Relaxed structures: Cmcm ZrSi2(010) on Fm-3m Au(100)

5 cells of ZrSi2(010) on 8 of Au(100), with [201] along [001]; the film is strained by +0.4% and −0.1% in the plane and +0.1% along its normal. The learned potential PET-MAD placed the film on the substrate, for up to three pairs of terminations. DFT then relaxed up to 6 Å on each side of the interface, with the rest of the substrate held and the rest of the film rigid, and the same atoms of each slab alone.

The interface (48 Au, 40 Si and 20 Zr atoms), relaxed in r2SCAN+rVV10:
108
Lattice="5.8147 5.8147 0 -5.8147 5.8147 0 0 0 38.4" pbc="T T F"
Au -1.451 4.355 6.53
Au 1.456 4.355 6.53
Au -4.358 7.262 6.53
Au -1.451 7.262 6.53
Au 1.456 7.262 6.53
Au 4.364 7.262 6.53
Au -1.451 10.17 6.53
Au 1.456 10.17 6.53
Au 0.001 2.9 8.567
Au -2.906 5.807 8.567
Au 0.001 5.807 8.567
Au 2.908 5.807 8.567
Au -2.906 8.715 8.567
Au 0.001 8.715 8.567
Au 2.908 8.715 8.567
Au 0.001 11.622 8.567
Au -1.447 1.457 10.635
Au -4.354 4.364 10.635
Au -1.447 4.364 10.635
Au 1.46 4.364 10.635
Au -4.354 7.271 10.635
Au -1.447 7.271 10.635
Au 1.46 7.271 10.635
Au -1.447 10.179 10.635
Au -2.891 2.926 12.668
Au 0.001 2.904 12.687
Au 2.908 2.916 12.685
Au -5.8 5.812 12.687
Au -2.894 5.824 12.684
Au -0.002 5.801 12.669
Au 2.93 5.809 12.668
Au -0.009 8.735 12.67
Au -1.435 1.436 14.606
Au -4.327 4.376 14.605
Au 1.441 4.351 14.606
Au -1.46 7.291 14.604
Au 1.46 7.269 14.768
Au -4.355 7.269 14.96
Au -1.445 4.362 15.09
Au -1.442 10.176 15.079
Au 0.359 5.547 16.906
Au 3.18 6.157 16.898
Au -0.258 8.371 16.901
Au 2.566 8.981 16.902
Au -0.453 2.259 17.031
Au 2.271 3.362 17.027
Au -5.162 5.351 17.029
Au -2.438 6.455 17.026
Si 1.462 7.266 18.525
Si 0.241 3.839 18.738
Si -3.134 4.877 18.733
Si 4.884 6.045 18.733
Si -1.964 8.486 18.734
Zr -4.354 7.265 19.53
Zr -2.03 2.577 19.647
Zr 2.586 4.941 19.645
Zr -0.864 6.14 19.646
Zr 0.335 9.59 19.645
Si -0.268 2.033 21.72
Si 2.042 3.181 21.721
Si -1.447 4.358 21.733
Si -4.936 5.535 21.721
Si 0.879 5.521 21.738
Si -2.625 6.683 21.72
Si 3.205 6.684 21.739
Si -0.284 7.847 21.739
Si 2.041 9.01 21.739
Si -1.447 10.173 21.735
Zr 0.297 3.777 23.887
Zr -3.191 4.94 23.887
Zr 4.949 6.103 23.887
Zr 1.46 7.265 23.887
Zr -2.028 8.428 23.887
Si -2.028 2.614 24.688
Si 2.623 4.94 24.688
Si -0.865 6.103 24.688
Si -4.354 7.266 24.688
Si 0.298 9.591 24.688
Si -0.283 2.033 26.225
Si 0.88 5.522 26.225
Si -2.609 6.685 26.225
Si 2.043 9.011 26.225
Si -1.446 10.174 26.225
Zr 2.043 3.196 27.023
Zr -1.446 4.359 27.023
Zr -4.935 5.522 27.023
Zr 3.206 6.685 27.023
Zr -0.283 7.848 27.023
Si -2.029 2.616 29.173
Si 0.3 3.779 29.171
Si -3.189 4.942 29.171
Si 2.623 4.942 29.173
Si -0.866 6.105 29.173
Si 4.952 6.105 29.171
Si -4.354 7.268 29.173
Si 1.463 7.268 29.171
Si -2.026 8.431 29.171
Si 0.297 9.594 29.173
Zr -0.286 2.032 31.286
Zr 0.877 5.52 31.286
Zr -2.612 6.683 31.286
Zr 2.039 9.009 31.286
Zr -1.449 10.172 31.286
Si 2.039 3.194 31.87
Si -1.45 4.357 31.87
Si -4.939 5.52 31.87
Si 3.202 6.682 31.87
Si -0.287 7.846 31.87

The strained slab of Cmcm ZrSi2(010) alone (40 Si and 20 Zr atoms), relaxed in r2SCAN+rVV10:
60
Lattice="5.8147 5.8147 0 -5.8147 5.8147 0 0 0 25.92" pbc="T T F"
Si 0.299 3.776 6.588
Si -3.189 4.939 6.588
Si 4.951 6.102 6.588
Si 1.462 7.265 6.588
Si -2.026 8.428 6.588
Zr -2.026 2.613 7.137
Zr 2.625 4.939 7.137
Zr -0.863 6.102 7.137
Zr -4.352 7.265 7.137
Zr 0.3 9.591 7.137
Si -0.282 2.031 9.251
Si 2.044 3.194 9.252
Si -1.444 4.357 9.252
Si -4.933 5.52 9.252
Si 0.881 5.52 9.251
Si -2.608 6.683 9.251
Si 3.207 6.683 9.252
Si -0.282 7.846 9.252
Si 2.044 9.009 9.251
Si -1.445 10.172 9.251
Zr 0.3 3.776 11.392
Zr -3.189 4.939 11.392
Zr 4.951 6.102 11.392
Zr 1.463 7.265 11.392
Zr -2.026 8.428 11.392
Si -2.026 2.613 12.192
Si 2.626 4.939 12.192
Si -0.863 6.102 12.192
Si -4.352 7.265 12.192
Si 0.3 9.591 12.192
Si -0.281 2.033 13.73
Si 0.882 5.522 13.73
Si -2.607 6.684 13.73
Si 2.045 9.01 13.73
Si -1.444 10.173 13.73
Zr 2.045 3.196 14.528
Zr -1.444 4.359 14.528
Zr -4.933 5.522 14.528
Zr 3.208 6.685 14.528
Zr -0.281 7.848 14.528
Si -2.026 2.615 16.678
Si 0.302 3.778 16.675
Si -3.187 4.941 16.675
Si 2.625 4.941 16.678
Si -0.863 6.104 16.678
Si 4.954 6.104 16.675
Si -4.352 7.267 16.678
Si 1.465 7.267 16.675
Si -2.024 8.43 16.675
Si 0.3 9.593 16.678
Zr -0.284 2.031 18.791
Zr 0.879 5.52 18.791
Zr -2.61 6.683 18.791
Zr 2.042 9.009 18.791
Zr -1.447 10.172 18.791
Si 2.041 3.193 19.375
Si -1.448 4.356 19.375
Si -4.936 5.519 19.375
Si 3.204 6.682 19.375
Si -0.285 7.845 19.375

The interface (48 Au, 40 Si and 20 Zr atoms), relaxed in r2SCAN+rVV10:
108
Lattice="5.8147 5.8147 0 -5.8147 5.8147 0 0 0 38.4" pbc="T T F"
Au -1.451 4.355 6.615
Au 1.456 4.355 6.615
Au -4.358 7.262 6.615
Au -1.451 7.262 6.615
Au 1.456 7.262 6.615
Au 4.364 7.262 6.615
Au -1.451 10.17 6.615
Au 1.456 10.17 6.615
Au 0.001 2.9 8.652
Au -2.906 5.807 8.652
Au 0.001 5.807 8.652
Au 2.908 5.807 8.652
Au -2.906 8.715 8.652
Au 0.001 8.715 8.652
Au 2.908 8.715 8.652
Au 0.001 11.622 8.652
Au -1.447 1.457 10.72
Au -4.354 4.364 10.72
Au -1.447 4.364 10.72
Au 1.46 4.364 10.72
Au -4.354 7.271 10.72
Au -1.447 7.271 10.72
Au 1.46 7.271 10.72
Au -1.447 10.179 10.72
Au -2.844 2.879 12.712
Au 0.044 2.969 12.714
Au -2.937 5.785 12.696
Au -0.045 5.876 12.684
Au 0.015 0.053 12.788
Au 2.883 5.827 12.79
Au -2.893 8.717 12.789
Au 0.063 8.729 12.817
Au 4.386 4.41 14.596
Au 1.454 1.495 14.797
Au -3.835 4.285 14.835
Au 0.962 4.562 14.806
Au -1.565 6.891 14.776
Au 1.558 7.301 14.838
Au -1.32 2.053 14.899
Au -1.387 4.509 16.296
Au 2.636 3.398 16.531
Au -0.314 8.544 16.53
Au 3.412 6.116 16.644
Au 0.286 11.331 16.596
Au 0.787 5.915 17.444
Au -0.066 2.338 17.481
Au -2.502 6.764 17.509
Au 2.166 9.333 17.549
Zr 2.155 3.51 19.23
Zr -1.329 4.65 19.236
Zr 3.321 7.021 19.231
Zr -4.804 5.837 19.256
Zr -0.18 8.162 19.261
Si 4.483 4.685 19.819
Si 0.997 5.843 19.932
Si -0.157 2.343 19.964
Si -2.498 7 19.98
Si 2.152 9.312 20.005
Si 2.753 5.254 21.428
Si 1.577 1.773 21.483
Si -1.906 2.931 21.481
Si -0.739 6.411 21.463
Si 0.39 9.92 21.452
Zr 0.42 4.101 22.282
Zr -3.073 5.257 22.281
Zr 5.063 6.422 22.276
Zr 1.579 7.585 22.285
Zr -1.91 8.749 22.281
Si -0.166 2.351 24.421
Si 2.16 3.513 24.419
Si -1.329 4.676 24.419
Si 4.486 4.677 24.421
Si -4.818 5.839 24.419
Si 0.997 5.84 24.421
Si -2.492 7.003 24.421
Si 3.323 7.002 24.419
Si -0.166 8.165 24.419
Si 2.16 9.329 24.421
Zr 1.577 1.769 26.56
Zr -1.912 2.932 26.56
Zr 2.74 5.257 26.56
Zr -0.749 6.42 26.56
Zr 0.414 9.909 26.56
Si 0.414 4.095 27.36
Si -3.075 5.258 27.36
Si 5.066 6.42 27.36
Si 1.577 7.583 27.36
Si -1.912 8.746 27.36
Si 2.158 3.512 28.914
Si -1.331 4.675 28.914
Si -4.82 5.838 28.914
Si 3.321 7.001 28.914
Si -0.168 8.164 28.914
Zr -0.168 2.348 29.656
Zr 4.484 4.674 29.656
Zr 0.995 5.837 29.656
Zr -2.494 7 29.656
Zr 2.158 9.326 29.656
Si 1.574 1.769 31.826
Si -1.915 2.932 31.826
Si 0.421 4.093 31.828
Si -3.068 5.256 31.828
Si 2.737 5.258 31.826
Si -0.752 6.421 31.826
Si 5.073 6.419 31.828
Si 1.584 7.582 31.828
Si -1.905 8.745 31.828
Si 0.411 9.91 31.826

The strained slab of Cmcm ZrSi2(010) alone (40 Si and 20 Zr atoms), relaxed in r2SCAN+rVV10:
60
Lattice="5.8147 5.8147 0 -5.8147 5.8147 0 0 0 25.6" pbc="T T F"
Zr 2.19 3.62 6.542
Zr -1.3 4.784 6.543
Zr -4.788 5.947 6.542
Zr 3.352 7.11 6.542
Zr -0.136 8.272 6.543
Si -0.137 2.458 6.947
Si 4.515 4.784 6.942
Si 1.027 5.946 6.948
Si -2.462 7.11 6.958
Si 2.189 9.436 6.952
Si 1.606 1.877 8.61
Si -1.88 3.04 8.609
Si 2.772 5.365 8.607
Si -0.716 6.528 8.61
Si 0.443 10.018 8.608
Zr 0.446 4.203 9.495
Zr -3.044 5.366 9.495
Zr 5.096 6.529 9.495
Zr 1.608 7.692 9.495
Zr -1.881 8.854 9.495
Si -0.136 2.458 11.618
Si 2.189 3.621 11.616
Si -1.299 4.784 11.616
Si 4.515 4.784 11.618
Si -4.788 5.947 11.616
Si 1.026 5.947 11.618
Si -2.462 7.11 11.618
Si 3.352 7.109 11.616
Si -0.136 8.273 11.616
Si 2.189 9.436 11.618
Zr 1.606 1.876 13.756
Zr -1.883 3.039 13.756
Zr 2.769 5.365 13.756
Zr -0.72 6.527 13.756
Zr 0.443 10.016 13.756
Si 0.443 4.202 14.556
Si -3.046 5.365 14.556
Si 5.095 6.528 14.556
Si 1.606 7.691 14.556
Si -1.883 8.854 14.556
Si 2.187 3.619 16.11
Si -1.302 4.782 16.11
Si -4.79 5.945 16.11
Si 3.35 7.108 16.11
Si -0.139 8.271 16.11
Zr -0.139 2.455 16.852
Zr 4.513 4.781 16.852
Zr 1.024 5.944 16.852
Zr -2.465 7.107 16.852
Zr 2.187 9.433 16.852
Si 1.603 1.877 19.022
Si -1.885 3.039 19.022
Si 0.451 4.2 19.024
Si -3.038 5.363 19.024
Si 2.766 5.365 19.022
Si -0.723 6.528 19.022
Si 5.102 6.526 19.024
Si 1.614 7.689 19.024
Si -1.875 8.852 19.024
Si 0.44 10.017 19.022

The interface (48 Au, 40 Si and 20 Zr atoms), relaxed in r2SCAN+rVV10:
108
Lattice="5.8147 5.8147 0 -5.8147 5.8147 0 0 0 38.4" pbc="T T F"
Au -1.451 4.355 6.736
Au 1.456 4.355 6.736
Au -4.358 7.262 6.736
Au -1.451 7.262 6.736
Au 1.456 7.262 6.736
Au 4.364 7.262 6.736
Au -1.451 10.17 6.736
Au 1.456 10.17 6.736
Au 0.001 2.9 8.773
Au -2.906 5.807 8.773
Au 0.001 5.807 8.773
Au 2.908 5.807 8.773
Au -2.906 8.715 8.773
Au 0.001 8.715 8.773
Au 2.908 8.715 8.773
Au 0.001 11.622 8.773
Au -1.447 1.457 10.841
Au -4.354 4.364 10.841
Au -1.447 4.364 10.841
Au 1.46 4.364 10.841
Au -4.354 7.271 10.841
Au -1.447 7.271 10.841
Au 1.46 7.271 10.841
Au -1.447 10.179 10.841
Au 0 2.907 12.837
Au -2.91 5.815 12.901
Au -0.008 5.831 12.881
Au 2.911 5.813 12.9
Au -2.893 8.726 12.885
Au -0.002 8.724 12.881
Au 2.894 8.718 12.883
Au 0.003 11.614 12.884
Au -1.421 1.442 14.897
Au 1.443 1.487 14.887
Au -1.473 4.313 14.889
Au 1.403 4.364 14.881
Au 1.43 7.321 14.94
Au -1.408 7.283 14.952
Au -1.445 10.112 14.962
Au 1.379 10.155 14.956
Au -2.925 5.806 16.858
Au 2.892 5.808 16.862
Au 2.854 2.905 17.03
Au -0.022 5.802 17.02
Au 2.874 8.708 17.033
Au -0.003 0.006 17.055
Au -0.032 2.9 17.09
Au -0.057 8.69 17.517
Si -0.695 1.131 19.204
Si 1.649 2.273 19.186
Si -1.808 3.466 19.205
Si 0.504 4.583 19.188
Si -0.641 6.839 19.241
Si 1.76 8.109 19.238
Si -2.984 5.768 19.263
Si 2.827 5.764 19.262
Si -1.905 9.245 19.253
Si 0.475 10.499 19.255
Zr 1.093 6.35 21.347
Zr -2.402 7.501 21.35
Zr -0.081 2.857 21.359
Zr -3.577 4.033 21.353
Zr 4.561 5.179 21.357
Si 2.239 4.013 22.181
Si -1.241 5.179 22.178
Si -4.736 6.354 22.18
Si 3.412 7.518 22.182
Si -0.081 8.671 22.17
Si -0.663 1.113 23.704
Si 0.5 4.602 23.704
Si -2.989 5.765 23.704
Si 1.663 8.091 23.704
Si -1.826 9.254 23.704
Zr 1.663 2.276 24.502
Zr -1.826 3.439 24.502
Zr 2.826 5.765 24.502
Zr -0.663 6.928 24.502
Zr 0.5 10.417 24.502
Si -0.08 2.857 26.639
Si -3.569 4.02 26.639
Si 2.245 4.02 26.641
Si -1.243 5.184 26.641
Si 4.571 5.183 26.639
Si -4.732 6.346 26.641
Si 1.083 6.346 26.639
Si -2.406 7.509 26.639
Si 3.408 7.509 26.641
Si -0.08 8.672 26.641
Zr -0.665 1.111 28.752
Zr 0.498 4.6 28.752
Zr -2.991 5.763 28.752
Zr 1.661 8.088 28.752
Zr -1.828 9.251 28.752
Si 1.661 2.274 29.658
Si -1.827 3.437 29.658
Si 2.824 5.763 29.658
Si -0.665 6.926 29.658
Si 0.498 10.415 29.658
Si -0.085 2.855 31.344
Si -3.574 4.018 31.344
Si 4.567 5.181 31.344
Si 1.078 6.344 31.344
Si -2.411 7.507 31.344
Zr 2.241 4.02 31.682
Zr -1.248 5.183 31.682
Zr -4.737 6.346 31.682
Zr 3.404 7.508 31.682
Zr -0.085 8.671 31.682

The strained slab of Cmcm ZrSi2(010) alone (40 Si and 20 Zr atoms), relaxed in r2SCAN+rVV10:
60
Lattice="5.8147 5.8147 0 -5.8147 5.8147 0 0 0 25.6" pbc="T T F"
Si -0.689 1.095 6.583
Si 1.637 2.257 6.553
Si -1.852 3.42 6.553
Si 0.474 4.583 6.583
Si -3.015 5.746 6.583
Si 2.8 5.746 6.553
Si -0.689 6.909 6.553
Si 1.637 8.072 6.583
Si -1.852 9.235 6.583
Si 0.474 10.397 6.553
Zr -0.107 2.839 8.785
Zr -3.596 4.002 8.785
Zr 4.545 5.164 8.785
Zr 1.056 6.327 8.785
Zr -2.433 7.49 8.785
Si 2.219 4.002 9.486
Si -1.27 5.165 9.486
Si -4.759 6.327 9.486
Si 3.382 7.49 9.486
Si -0.107 8.653 9.486
Si -0.688 1.094 11.046
Si 0.474 4.583 11.046
Si -3.014 5.746 11.046
Si 1.637 8.072 11.046
Si -1.851 9.235 11.046
Zr 1.637 2.257 11.844
Zr -1.852 3.42 11.844
Zr 2.8 5.746 11.844
Zr -0.689 6.909 11.844
Zr 0.474 10.398 11.844
Si -0.106 2.838 13.981
Si -3.595 4.001 13.981
Si 2.22 4.001 13.983
Si -1.269 5.164 13.983
Si 4.545 5.164 13.981
Si -4.758 6.327 13.983
Si 1.057 6.327 13.981
Si -2.432 7.49 13.981
Si 3.383 7.49 13.983
Si -0.106 8.653 13.983
Zr -0.691 1.092 16.094
Zr 0.472 4.58 16.094
Zr -3.017 5.743 16.094
Zr 1.635 8.069 16.094
Zr -1.854 9.232 16.094
Si 1.635 2.255 17
Si -1.853 3.418 17
Si 2.798 5.744 17
Si -0.69 6.907 17
Si 0.472 10.395 17
Si -0.111 2.836 18.686
Si -3.599 3.999 18.686
Si 4.541 5.162 18.686
Si 1.052 6.324 18.686
Si -2.437 7.487 18.686
Zr 2.215 4 19.024
Zr -1.274 5.163 19.024
Zr -4.763 6.326 19.024
Zr 3.378 7.489 19.024
Zr -0.111 8.652 19.024
